Relaxed structures from a DFT study of the intrinsic stacking fault on (111) in a random zinc-blende GaAs0.75P0.25 alloy

They can include metastable forms and reference structures, such as a clean host or a free molecule. Learned potentials proposed many of the starting structures, and made any amorphous part.

The alloy (54 As, 72 Ga and 18 P atoms), relaxed in r2SCAN:
144
Lattice="11.9063 -6.8741 0 0 13.7482 0 -1.9844 1.1457 19.4758" pbc="T T T"
Ga 5.963 -1.129 0.416
Ga 9.97 -1.092 0.39
Ga 7.872 2.334 0.398
Ga 3.967 2.366 0.438
Ga 1.934 5.709 0.36
Ga 5.956 5.666 0.417
Ga -0.008 9.102 0.4
Ga 3.968 9.141 0.403
Ga 7.956 9.144 0.406
Ga 1.978 12.594 0.398
Ga 0.059 2.314 0.452
Ga 9.924 5.724 0.486
P 0.023 2.27 2.843
P 3.962 2.311 2.84
As 1.969 5.701 2.825
As 1.968 -1.126 2.851
As 5.964 -1.12 2.869
As 9.938 -1.144 2.854
As 7.909 2.32 2.867
As 5.964 5.705 2.877
P 9.917 5.744 2.873
As 7.972 9.136 2.861
As -0.017 9.174 2.852
As 3.964 9.167 2.856
Ga 9.998 -3.467 3.634
Ga 3.96 0.068 3.627
Ga 1.984 3.375 3.619
Ga -0.051 13.768 3.626
Ga 5.971 -3.437 3.66
Ga 7.961 0.02 3.72
Ga 5.885 3.413 3.72
Ga 9.91 3.503 3.659
Ga 7.978 6.835 3.707
Ga 0.007 6.88 3.691
Ga 3.958 6.862 3.659
Ga 1.972 10.32 3.685
As 5.975 -3.441 6.095
As 9.925 -3.446 6.085
As 3.992 0.026 6.073
P 7.941 0.028 6.098
As 2.009 3.433 6.069
P 5.959 3.436 6.097
As 9.888 3.444 6.111
As -0.012 6.884 6.131
As 3.98 6.861 6.105
P 7.937 6.853 6.083
As 1.963 10.304 6.136
As -0.026 13.742 6.081
Ga 3.975 -2.286 6.89
Ga 7.946 -2.222 6.866
Ga 1.978 1.143 6.892
Ga 9.868 1.133 6.938
Ga 6.006 1.183 6.867
Ga 0.019 4.574 6.908
Ga 4.025 4.55 6.901
Ga 7.881 4.615 6.875
Ga 6.011 7.983 6.878
Ga 9.864 7.982 6.897
Ga 1.992 8.003 6.989
Ga -0.032 11.46 6.973
As 7.954 -2.273 9.314
As 1.975 1.128 9.328
As 5.981 1.153 9.316
P 9.938 1.163 9.316
As 0.019 4.618 9.35
As 7.947 4.582 9.338
As 5.952 7.999 9.329
As 9.924 7.984 9.344
As 3.946 11.44 9.331
As 3.974 4.605 9.355
P 1.959 8.023 9.361
P -0.021 11.432 9.351
Ga 7.94 -4.584 10.144
Ga 5.945 -1.15 10.133
Ga 9.929 -1.072 10.117
Ga -0.005 2.307 10.138
Ga 3.971 2.292 10.138
Ga 8.002 2.271 10.127
Ga 3.919 9.123 10.118
Ga -0.01 9.165 10.088
Ga 1.921 12.56 10.118
Ga 5.97 5.721 10.228
Ga 9.96 5.679 10.2
Ga 1.994 5.794 10.197
As 5.953 -1.139 12.575
As 9.94 -1.127 12.561
As -0.003 2.292 12.576
As 3.961 2.325 12.577
As 7.95 2.328 12.576
P 2.01 5.748 12.584
P 5.956 5.738 12.603
P 9.901 5.708 12.591
As 3.968 9.113 12.569
As 7.939 9.132 12.586
As -0.014 9.161 12.551
As 1.95 12.596 12.56
Ga 9.918 -3.429 13.38
Ga 3.947 0.013 13.372
Ga 7.95 0.026 13.392
Ga 1.971 3.507 13.37
Ga 5.952 3.501 13.364
Ga 9.932 3.479 13.431
Ga 3.982 6.806 13.42
Ga 7.937 6.809 13.397
Ga 0.057 6.853 13.381
Ga 1.987 10.292 13.362
Ga 5.948 10.297 13.377
Ga -0.068 13.721 13.371
As 9.924 -3.445 15.826
As 3.959 0.001 15.81
As 7.955 0.021 15.829
As 1.987 3.476 15.827
As 5.963 3.485 15.814
P 9.915 3.452 15.815
P 3.994 6.846 15.808
P 7.935 6.844 15.783
As 0.012 6.876 15.834
As 1.978 10.285 15.8
As 5.956 10.273 15.818
As -0.039 13.732 15.813
Ga 7.94 -2.292 16.64
Ga 1.964 1.159 16.624
Ga 5.95 1.174 16.613
Ga 7.989 4.616 16.603
Ga 5.968 7.933 16.578
Ga 2.059 7.977 16.602
Ga 9.845 7.987 16.612
Ga -0.044 11.415 16.603
Ga 3.964 11.443 16.625
Ga 9.935 1.217 16.655
Ga -0.01 4.58 16.717
Ga 3.973 4.635 16.684
P 9.932 1.147 19.049
As 9.905 -5.718 19.078
As 3.975 -2.292 19.077
As 7.971 -2.274 19.092
As 1.979 1.188 19.082
As 5.96 1.176 19.063
P 0.005 4.59 19.107
P 3.942 4.59 19.079
As 7.934 4.582 19.071
As 1.988 7.978 19.058
As 5.956 7.979 19.05
As -0.013 11.43 19.055

The alloy (54 As, 72 Ga and 18 P atoms), relaxed in r2SCAN:
144
Lattice="11.9063 -6.8741 0 0 13.7482 0 0 -2.2914 19.4761" pbc="T T T"
Ga 7.963 -4.59 0.408
Ga 9.966 -1.096 0.403
Ga 0.059 2.324 0.396
Ga 7.879 2.333 0.393
Ga 3.961 2.368 0.369
Ga 1.934 5.711 0.358
Ga 5.951 5.673 0.398
Ga 9.934 5.715 0.42
Ga 3.971 9.138 0.404
Ga 1.98 -1.154 0.462
Ga 5.958 -1.13 0.479
Ga 11.893 2.229 0.473
P 1.994 -1.174 2.85
As 3.966 2.277 2.83
As 1.961 5.746 2.825
As 7.953 -4.566 2.864
P 5.945 -1.141 2.865
As 9.913 -1.12 2.87
As 0.021 2.283 2.857
As 7.934 2.285 2.861
P 11.895 2.294 2.864
As 5.952 5.726 2.853
As 9.955 5.703 2.87
As 3.952 9.182 2.855
Ga 5.948 -3.384 3.638
Ga 3.962 -0.061 3.61
Ga 0.072 -0.033 3.65
Ga 1.926 10.322 3.623
Ga 9.95 -3.424 3.717
Ga 7.876 -0.018 3.698
Ga 11.902 0.064 3.674
Ga 5.944 3.433 3.682
Ga 9.958 3.396 3.698
Ga 1.993 3.452 3.677
Ga 3.954 6.878 3.675
Ga 7.954 6.871 3.666
As 5.979 -3.417 6.079
P 9.927 -3.411 6.096
As 0.001 -0.01 6.096
As 3.991 -0.003 6.063
P 7.947 0.002 6.083
As 11.876 0.007 6.12
As 5.965 3.426 6.12
P 9.921 3.414 6.078
As 1.973 3.45 6.122
As 3.947 6.862 6.13
As 7.958 6.867 6.1
As 1.956 10.301 6.078
Ga 9.928 -5.658 6.87
Ga 3.961 -2.294 6.885
Ga 7.993 -2.25 6.86
Ga 11.853 -2.306 6.938
Ga 2.003 1.141 6.906
Ga 6.011 1.11 6.896
Ga 9.865 1.179 6.874
Ga 7.999 4.545 6.884
Ga 11.847 4.541 6.897
Ga 5.957 8.02 6.893
Ga 3.972 4.566 6.992
Ga 1.956 8.022 6.976
As 9.936 -5.707 9.317
As 3.957 -2.305 9.322
As 7.965 -2.279 9.31
As 9.929 1.148 9.336
As 2.001 1.186 9.349
As 11.905 4.548 9.345
P 0.015 4.602 9.316
As 7.934 4.564 9.334
As 5.928 8.005 9.333
As 5.957 1.169 9.353
P 3.941 4.588 9.364
P 1.963 7.999 9.352
Ga 7.928 -4.582 10.131
Ga 9.986 -1.163 10.125
Ga 1.978 -1.128 10.135
Ga 5.954 -1.144 10.134
Ga 0.004 2.368 10.118
Ga 1.974 5.731 10.088
Ga 5.9 5.688 10.121
Ga 9.922 5.729 10.147
Ga 3.905 9.126 10.117
Ga 7.954 2.284 10.229
Ga 3.977 2.357 10.199
Ga 0.037 9.118 10.201
As 7.941 -4.576 12.574
As 1.983 -1.15 12.575
As 5.948 -1.116 12.573
As 9.939 -1.11 12.574
As 0.018 2.308 12.562
P 3.995 2.306 12.587
P 7.942 2.296 12.606
P 11.887 2.267 12.592
As 1.974 5.724 12.55
As 5.95 5.675 12.572
As 9.923 5.69 12.588
As 3.939 9.156 12.558
Ga 11.903 -6.87 13.376
Ga 5.934 -3.425 13.371
Ga 9.937 -3.409 13.395
Ga 3.958 0.063 13.372
Ga 7.939 0.058 13.364
Ga 2.04 3.418 13.377
Ga 5.967 3.366 13.417
Ga 9.923 3.369 13.401
Ga 0.016 6.913 13.432
Ga 3.971 6.857 13.371
Ga 7.931 6.86 13.375
Ga 1.92 10.278 13.367
As 11.905 -6.882 15.819
As 5.943 -3.435 15.809
As 9.938 -3.407 15.834
As 3.973 0.032 15.83
As 7.95 0.041 15.813
P 11.904 0.013 15.817
P 5.979 3.413 15.802
P 9.921 3.404 15.788
As 1.992 3.45 15.828
As 7.934 6.842 15.814
As 3.958 6.857 15.813
As 1.95 10.287 15.809
Ga 9.92 -5.723 16.626
Ga 3.947 -2.29 16.632
Ga 7.927 -2.267 16.627
Ga 9.978 1.168 16.598
Ga 4.042 4.543 16.595
Ga 7.951 4.503 16.573
Ga 11.843 4.547 16.604
Ga 1.933 7.98 16.63
Ga 5.947 8.013 16.636
Ga 1.973 1.153 16.691
Ga 5.964 1.201 16.672
Ga 0.01 4.661 16.673
As 3.968 4.545 19.047
As 7.94 4.553 19.043
As 9.951 -5.702 19.074
As 3.962 -2.268 19.094
As 7.934 -2.27 19.082
As 9.928 1.126 19.063
P 1.987 1.168 19.073
P 5.936 1.157 19.063
P 0.005 4.595 19.075
As 1.96 7.995 19.092
As 5.959 8.029 19.091
As 0.005 11.464 19.067

The alloy (54 As, 72 Ga and 18 P atoms), relaxed in r2SCAN:
144
Lattice="11.9063 -6.8741 0 0 13.7482 0 1.9844 1.1457 19.4761" pbc="T T T"
Ga 5.952 -1.136 0.409
Ga 9.981 -1.092 0.389
Ga 11.895 2.223 0.424
Ga 0.064 2.311 0.394
Ga 7.885 2.337 0.447
Ga 3.964 2.359 0.433
Ga 1.935 5.71 0.369
Ga 5.952 5.672 0.399
Ga 9.933 5.718 0.431
Ga 3.97 9.143 0.401
Ga 7.95 9.154 0.399
Ga 1.971 12.599 0.47
P 3.979 2.283 2.831
P 7.918 2.307 2.845
As 1.981 5.72 2.841
As 11.949 -4.604 2.852
As 5.936 -1.121 2.858
As 9.942 -1.11 2.851
As 11.885 2.297 2.884
As 5.952 5.695 2.851
As 9.932 5.711 2.886
As 3.956 9.181 2.852
As 7.938 9.166 2.854
P 1.977 12.616 2.862
Ga 9.946 -3.43 3.646
Ga 3.912 0.028 3.614
Ga 7.933 0.066 3.627
Ga 2.056 3.411 3.649
Ga 5.945 3.37 3.63
Ga 11.929 0.007 3.744
Ga 9.853 3.407 3.706
Ga 11.951 6.841 3.702
Ga 3.968 6.876 3.666
Ga 7.933 6.867 3.677
Ga 5.946 10.322 3.686
Ga 1.975 10.376 3.66
As 9.947 -3.439 6.085
As 3.941 -0.003 6.073
As 7.965 0.024 6.072
P 11.91 0.022 6.114
As 1.987 3.429 6.095
As 5.975 3.429 6.077
P 9.928 3.435 6.089
As 3.953 6.882 6.115
As 7.951 6.864 6.116
P 11.908 6.856 6.08
As 1.95 10.319 6.11
As 5.935 10.305 6.136
Ga 7.947 -2.288 6.889
Ga 11.913 -2.226 6.876
Ga 1.928 1.107 6.899
Ga 5.947 1.138 6.891
Ga 9.974 1.185 6.869
Ga 7.995 4.548 6.898
Ga 3.987 4.577 6.911
Ga 11.848 4.617 6.87
Ga 1.932 8.006 6.938
Ga 9.983 7.988 6.879
Ga 5.954 8.002 6.984
Ga 3.937 11.463 6.968
As 7.913 -2.309 9.33
As 11.918 -2.275 9.322
As 1.983 1.109 9.346
As 5.939 1.126 9.327
As 9.946 1.154 9.317
As 11.911 4.583 9.334
P 1.998 8.037 9.315
As 9.917 8.001 9.33
P 3.945 11.434 9.347
As 3.983 4.62 9.352
As 7.939 4.604 9.353
P 5.922 8.021 9.358
Ga 11.906 -4.586 10.149
Ga 5.889 -1.19 10.117
Ga 9.911 -1.148 10.136
Ga 3.962 2.307 10.138
Ga 7.936 2.292 10.137
Ga 11.969 2.273 10.126
Ga 1.987 5.803 10.119
Ga 7.883 9.122 10.118
Ga 3.956 9.166 10.085
Ga 9.936 5.721 10.226
Ga 5.961 5.793 10.197
Ga 2.02 12.552 10.198
As 3.958 9.162 12.548
As 11.913 -4.618 12.589
As 5.926 -1.153 12.558
As 9.925 -1.136 12.577
As 3.971 2.292 12.578
As 7.934 2.325 12.575
As 11.925 2.331 12.576
As 2.004 5.748 12.563
P 5.982 5.746 12.584
P 9.928 5.738 12.603
As 7.937 9.112 12.57
P 1.967 12.581 12.589
Ga 9.918 -3.451 13.371
Ga 3.906 -0.031 13.362
Ga 7.918 0.016 13.377
Ga 11.921 0.03 13.395
Ga 1.984 3.445 13.382
Ga 5.945 3.505 13.373
Ga 9.923 3.5 13.362
Ga 7.952 6.803 13.422
Ga 11.909 6.807 13.399
Ga 4.028 6.855 13.376
Ga 5.955 10.293 13.365
Ga 2.001 10.354 13.433
As 9.922 -3.473 15.808
As 3.933 -0.023 15.803
As 7.926 0.006 15.817
As 11.921 0.027 15.833
As 1.986 3.429 15.827
As 5.96 3.473 15.832
As 9.93 3.482 15.812
P 7.961 6.842 15.81
P 11.903 6.839 15.785
As 3.98 6.879 15.827
P 1.98 10.326 15.819
As 5.938 10.288 15.804
Ga 7.929 -2.305 16.615
Ga 11.904 -2.289 16.631
Ga 1.917 1.106 16.6
Ga 5.922 1.155 16.631
Ga 9.917 1.179 16.629
Ga 11.955 4.606 16.6
Ga 9.934 7.937 16.571
Ga 6.025 7.978 16.598
Ga 3.921 11.421 16.623
Ga 3.965 4.586 16.707
Ga 7.947 4.631 16.694
Ga 2 8.092 16.657
As 9.924 7.986 19.04
As 7.939 -2.293 19.063
As 11.936 -2.27 19.081
As 1.985 1.147 19.062
As 5.932 1.179 19.092
As 9.928 1.18 19.084
P 3.982 4.598 19.094
P 7.92 4.583 19.093
As 11.904 4.567 19.067
P 2.001 8.024 19.052
As 5.951 7.982 19.052
As 3.95 11.441 19.084

The alloy (54 As, 72 Ga and 18 P atoms), relaxed in r2SCAN:
144
Lattice="11.9063 -6.8741 0 0 13.7482 0 0 -2.2914 19.4759" pbc="T T T"
Ga 9.912 -5.725 0.398
Ga 3.954 -2.28 0.385
Ga 7.945 -2.272 0.414
Ga 9.987 1.119 0.383
Ga 1.97 1.214 0.431
Ga 5.966 1.209 0.436
Ga 3.973 4.52 0.36
Ga 7.895 4.538 0.376
Ga 0.056 4.617 0.351
Ga 1.946 7.976 0.363
Ga 5.943 7.998 0.384
Ga 11.894 4.587 0.475
As 3.944 -2.258 2.834
P 1.989 1.146 2.825
P 5.948 1.16 2.834
As 3.969 4.54 2.822
As 0.011 4.575 2.821
As 7.95 4.554 2.834
As 1.971 8.019 2.823
As 5.945 8.009 2.837
As 9.944 -5.731 2.852
As 7.935 -2.263 2.87
As 9.926 1.16 2.851
P 0.004 11.472 2.86
Ga 5.934 -3.43 3.649
Ga 0.065 -0.022 3.621
Ga 3.972 0.074 3.598
Ga 1.979 3.376 3.645
Ga 5.959 3.383 3.65
Ga 1.936 10.333 3.633
Ga 9.931 -3.426 3.708
Ga 7.886 0.055 3.69
Ga 9.981 3.471 3.686
Ga 3.951 6.848 3.664
Ga 0 6.862 3.681
Ga 7.942 6.859 3.651
As 5.975 -3.426 6.096
P 9.924 -3.41 6.099
As 0.003 -0.004 6.086
As 3.997 0.018 6.065
P 7.947 0.022 6.086
As 11.872 -0.006 6.134
As 1.964 3.437 6.108
As 5.972 3.424 6.105
P 9.925 3.431 6.078
As 3.946 6.856 6.13
As 7.956 6.868 6.099
As 1.958 10.298 6.093
Ga 9.927 -5.659 6.871
Ga 3.961 -2.284 6.883
Ga 11.852 -2.317 6.948
Ga 7.991 -2.242 6.854
Ga 2.002 1.14 6.918
Ga 6.013 1.121 6.913
Ga 9.868 1.19 6.875
Ga 7.999 4.549 6.889
Ga 11.85 4.55 6.902
Ga 5.954 8.011 6.907
Ga 3.969 4.555 6.976
Ga 1.956 8.014 6.981
As 9.934 -5.71 9.319
As 3.958 -2.301 9.324
As 7.964 -2.277 9.307
As 9.932 1.15 9.338
P 0.016 4.593 9.323
As 7.932 4.562 9.339
As 5.926 7.998 9.344
As 0 11.424 9.349
As 1.998 1.182 9.358
As 5.959 1.169 9.365
P 3.939 4.581 9.352
P 1.964 7.994 9.357
Ga 7.927 -4.58 10.131
Ga 9.987 -1.163 10.123
Ga 1.978 -1.129 10.143
Ga 5.956 -1.144 10.141
Ga 0.002 2.362 10.128
Ga 1.976 5.725 10.089
Ga 5.895 5.681 10.124
Ga 9.922 5.728 10.149
Ga 3.904 9.129 10.119
Ga 7.957 2.285 10.237
Ga 3.976 2.357 10.199
Ga 0.039 9.119 10.203
As 7.938 -4.57 12.574
As 1.983 -1.144 12.582
As 5.95 -1.111 12.579
As 9.939 -1.106 12.573
As 0.016 2.309 12.571
P 3.995 2.311 12.586
P 7.945 2.302 12.612
P 11.89 2.273 12.594
As 1.975 5.723 12.551
As 5.947 5.674 12.575
As 9.924 5.696 12.59
As 3.938 9.163 12.562
Ga 11.902 -6.868 13.389
Ga 5.933 -3.421 13.379
Ga 9.933 -3.406 13.396
Ga 3.959 0.069 13.371
Ga 7.941 0.062 13.369
Ga 2.041 3.416 13.381
Ga 5.967 3.366 13.424
Ga 9.926 3.374 13.404
Ga 0.016 6.915 13.428
Ga 3.969 6.859 13.372
Ga 7.929 6.862 13.369
Ga 1.92 10.285 13.374
As 11.902 -6.886 15.835
As 5.942 -3.434 15.82
As 9.935 -3.413 15.835
As 3.975 0.038 15.828
As 7.956 0.041 15.82
As 1.995 3.436 15.832
P 5.977 3.401 15.811
P 9.922 3.406 15.791
As 7.931 6.836 15.807
P -0.001 6.882 15.812
As 3.954 6.851 15.813
As 1.951 10.294 15.816
Ga 9.909 -5.729 16.624
Ga 3.948 -2.273 16.628
Ga 7.932 -2.265 16.627
Ga 9.987 1.172 16.595
Ga 4.04 4.537 16.594
Ga 7.947 4.5 16.567
Ga 11.839 4.544 16.616
Ga 1.931 7.983 16.616
Ga 5.945 8.007 16.624
Ga 1.975 1.141 16.702
Ga 5.967 1.188 16.681
Ga 0.015 4.65 16.654
As 9.935 1.139 19.048
As 3.964 4.541 19.034
P 0.013 4.579 19.037
As 7.934 4.552 19.024
As 9.94 -5.709 19.059
As 7.944 -2.263 19.071
As 3.965 -2.245 19.076
P 5.943 1.143 19.063
P 1.991 1.155 19.075
As 1.956 8.006 19.062
As 5.955 8.021 19.063
As 0.001 11.459 19.072

The alloy (54 As, 72 Ga and 18 P atoms), relaxed in r2SCAN:
144
Lattice="11.9063 -6.8741 0 0 13.7482 0 1.9844 1.1457 19.476" pbc="T T T"
Ga 7.934 -2.28 0.396
Ga 9.997 1.12 0.384
Ga 1.963 1.209 0.439
Ga 5.957 1.209 0.426
Ga 3.974 4.52 0.362
Ga 7.896 4.537 0.376
Ga 0.06 4.626 0.352
Ga 1.943 7.978 0.375
Ga 5.944 8 0.38
Ga 9.914 8.011 0.394
Ga 3.954 11.465 0.385
Ga 11.895 4.593 0.487
As 7.914 -2.275 2.845
As 11.924 -2.284 2.821
P 1.979 1.137 2.836
P 5.934 1.161 2.819
As 3.971 4.542 2.823
As 7.955 4.558 2.834
As 1.966 8.025 2.838
As 5.949 8.016 2.835
As 9.945 7.999 2.847
As 3.944 11.486 2.836
As 9.941 1.164 2.851
P 11.913 4.607 2.877
Ga 9.924 -3.431 3.637
Ga 3.965 0.063 3.602
Ga 7.884 0.05 3.619
Ga 1.98 3.371 3.639
Ga 5.967 3.381 3.64
Ga 11.912 -0.006 3.729
Ga 9.984 3.477 3.695
Ga 3.96 6.858 3.655
Ga 7.936 6.862 3.66
Ga 11.965 6.854 3.673
Ga 1.939 10.343 3.65
Ga 5.923 10.314 3.676
As 9.94 -3.437 6.089
As 3.952 0.002 6.073
As 7.955 0.025 6.075
P 11.906 0.02 6.112
As 1.971 3.426 6.097
As 5.983 3.433 6.093
P 9.955 3.453 6.09
As 3.949 6.878 6.115
As 7.955 6.864 6.112
P 11.912 6.859 6.071
As 1.947 10.31 6.114
As 5.93 10.3 6.137
Ga 7.941 -2.287 6.896
Ga 11.904 -2.225 6.887
Ga 1.93 1.106 6.898
Ga 5.948 1.142 6.91
Ga 9.975 1.192 6.857
Ga 3.981 4.572 6.909
Ga 8.009 4.552 6.9
Ga 11.862 4.626 6.889
Ga 1.928 8.001 6.945
Ga 9.988 7.989 6.881
Ga 5.954 7.997 6.983
Ga 3.936 11.462 6.966
As 7.912 -2.308 9.336
As 11.916 -2.272 9.33
As 1.986 1.109 9.346
As 5.943 1.13 9.343
As 9.947 1.158 9.309
As 11.92 4.589 9.347
P 1.999 8.035 9.32
As 9.92 8.001 9.332
P 3.946 11.435 9.347
As 3.981 4.619 9.352
As 7.948 4.606 9.356
P 5.924 8.021 9.356
Ga 5.887 -1.19 10.123
Ga 9.909 -1.143 10.137
Ga 3.96 2.308 10.143
Ga 7.942 2.295 10.144
Ga 11.969 2.273 10.125
Ga 1.987 5.801 10.126
Ga 7.883 9.121 10.119
Ga 3.958 9.166 10.085
Ga 11.908 -4.586 10.15
Ga 9.941 5.724 10.235
Ga 5.962 5.792 10.193
Ga 2.026 12.555 10.207
As 3.956 9.158 12.548
As 11.908 -4.62 12.59
As 5.921 -1.156 12.565
As 9.92 -1.136 12.578
As 3.965 2.29 12.582
As 7.934 2.325 12.581
As 11.921 2.326 12.575
As 1.999 5.743 12.57
P 5.978 5.744 12.581
P 9.927 5.737 12.611
As 7.931 9.11 12.571
P 1.967 12.582 12.596
Ga 9.913 -3.452 13.37
Ga 3.905 -0.03 13.374
Ga 7.915 0.015 13.381
Ga 11.917 0.028 13.399
Ga 1.98 3.441 13.389
Ga 5.942 3.505 13.371
Ga 9.925 3.499 13.371
Ga 7.949 6.802 13.42
Ga 11.909 6.808 13.404
Ga 4.026 6.85 13.378
Ga 5.95 10.291 13.371
Ga 1.999 10.351 13.428
As 9.918 -3.471 15.808
As 3.938 -0.016 15.815
As 7.929 0.009 15.822
As 11.923 0.026 15.839
As 1.983 3.428 15.835
As 5.961 3.478 15.828
As 9.944 3.483 15.821
P 7.961 6.843 15.808
P 11.908 6.845 15.79
As 3.983 6.874 15.831
P 1.986 10.323 15.812
As 5.936 10.289 15.812
Ga 7.927 -2.303 16.614
Ga 11.897 -2.291 16.63
Ga 1.92 1.108 16.612
Ga 5.931 1.166 16.628
Ga 9.92 1.176 16.631
Ga 11.975 4.613 16.597
Ga 9.931 7.94 16.564
Ga 6.024 7.976 16.597
Ga 3.916 11.423 16.62
Ga 3.962 4.579 16.705
Ga 7.954 4.63 16.678
Ga 2.003 8.09 16.65
As 7.932 -2.295 19.049
P 2.001 8.018 19.032
As 5.945 7.98 19.04
As 9.916 7.986 19.02
As 11.927 -2.276 19.066
As 1.986 1.144 19.067
As 5.942 1.189 19.076
As 9.931 1.176 19.075
P 3.975 4.589 19.08
P 7.928 4.582 19.06
As 11.923 4.578 19.052
As 3.937 11.443 19.069

The alloy (54 As, 72 Ga and 18 P atoms), relaxed in r2SCAN:
144
Lattice="11.9063 -6.8741 0 0 13.7482 0 -1.9844 1.1457 19.4759" pbc="T T T"
Ga 0.061 4.619 0.343
Ga 3.954 -2.282 0.389
Ga 7.94 -2.269 0.403
Ga 9.987 1.115 0.374
Ga 1.968 1.211 0.428
Ga 3.981 4.517 0.367
Ga 7.887 4.543 0.39
Ga 1.947 7.979 0.364
Ga 5.951 7.997 0.388
Ga 9.906 8.011 0.395
Ga 5.967 1.216 0.45
Ga -0.007 11.461 0.465
As 3.94 -2.261 2.84
P 1.985 1.141 2.82
As 9.925 1.158 2.837
As 3.982 4.537 2.831
As 0.017 4.58 2.808
As 1.971 8.027 2.824
As 5.959 8.009 2.844
P 0.011 11.471 2.847
As 7.926 -2.257 2.856
P 5.949 1.171 2.853
As 7.941 4.563 2.854
As 9.934 7.998 2.85
Ga 9.927 -3.433 3.645
Ga 0.061 -0.03 3.618
Ga 3.969 0.072 3.597
Ga 1.982 3.372 3.629
Ga 9.985 3.472 3.647
Ga 3.956 6.856 3.648
Ga 7.892 0.057 3.69
Ga 5.965 3.387 3.71
Ga -0.001 6.868 3.675
Ga 7.94 6.859 3.713
Ga 1.93 10.338 3.652
Ga 5.934 10.319 3.65
As 5.965 -3.441 6.098
As 9.911 -3.436 6.102
As 3.995 0.027 6.061
P 7.928 0.037 6.087
As 2.007 3.43 6.086
P 5.975 3.438 6.1
As 9.902 3.443 6.111
As -0.02 6.88 6.128
As 3.981 6.86 6.104
P 7.929 6.858 6.096
As 1.957 10.301 6.121
As -0.007 13.731 6.083
Ga 3.966 -2.285 6.888
Ga 7.931 -2.211 6.873
Ga 1.986 1.139 6.904
Ga 9.861 1.132 6.937
Ga 6.003 1.187 6.874
Ga 4.031 4.548 6.898
Ga 0.014 4.574 6.918
Ga 7.891 4.616 6.88
Ga 6.005 7.987 6.894
Ga 9.87 7.981 6.885
Ga 1.986 8.001 6.98
Ga -0.024 11.455 6.988
As 7.945 -2.267 9.32
As 1.977 1.129 9.339
As 5.977 1.155 9.32
P 9.933 1.161 9.316
As 7.951 4.583 9.342
As 5.945 8.002 9.341
As 9.926 7.983 9.337
As 3.939 11.441 9.331
As 0.013 4.62 9.358
As 3.976 4.605 9.355
P 1.955 8.023 9.355
P -0.021 11.432 9.362
Ga 7.941 -4.583 10.141
Ga 5.937 -1.147 10.138
Ga 9.922 -1.072 10.123
Ga -0.007 2.307 10.141
Ga 3.972 2.295 10.145
Ga 8.001 2.271 10.129
Ga 3.911 9.125 10.122
Ga -0.012 9.162 10.088
Ga 1.92 12.56 10.128
Ga 5.972 5.721 10.231
Ga 9.962 5.682 10.205
Ga 1.994 5.794 10.194
As 5.954 -1.138 12.579
As 9.939 -1.13 12.568
As 0.001 2.29 12.58
As 3.968 2.324 12.582
As 7.956 2.326 12.577
P 2.013 5.745 12.581
P 5.962 5.736 12.608
P 9.908 5.709 12.595
As 3.965 9.11 12.573
As 7.944 9.13 12.584
As -0.009 9.157 12.551
As 1.956 12.593 12.569
Ga 9.92 -3.432 13.386
Ga 3.949 0.014 13.383
Ga 7.95 0.027 13.4
Ga 1.976 3.505 13.371
Ga 5.959 3.499 13.37
Ga 9.938 3.477 13.43
Ga 3.983 6.801 13.42
Ga 7.942 6.809 13.4
Ga 0.059 6.85 13.379
Ga 1.985 10.29 13.374
Ga 5.948 10.295 13.37
Ga -0.062 13.72 13.376
As 9.917 -3.444 15.833
As 3.955 0.005 15.822
As 7.948 0.026 15.839
As 1.99 3.478 15.828
As 5.971 3.483 15.819
P 9.918 3.451 15.813
P 3.99 6.841 15.808
P 7.935 6.846 15.787
As 0.011 6.876 15.831
As 1.968 10.287 15.814
As 5.945 10.275 15.808
As -0.034 13.736 15.818
Ga 7.924 -2.291 16.628
Ga 1.964 1.167 16.633
Ga 5.944 1.177 16.626
Ga 9.937 1.216 16.65
Ga 7.999 4.614 16.599
Ga 5.96 7.937 16.562
Ga 2.055 7.975 16.599
Ga 9.853 7.986 16.611
Ga -0.053 11.423 16.613
Ga 3.958 11.444 16.623
Ga -0.008 4.581 16.702
Ga 3.983 4.628 16.68
P 9.938 1.143 19.031
As 1.983 7.977 19.043
As 5.948 7.984 19.017
As 9.922 -5.726 19.066
As 7.956 -2.277 19.064
As 1.984 1.192 19.084
As 5.955 1.178 19.069
P 0.012 4.591 19.075
P 3.961 4.581 19.064
As 7.946 4.579 19.054
As -0.025 11.442 19.057
As 3.968 11.454 19.062
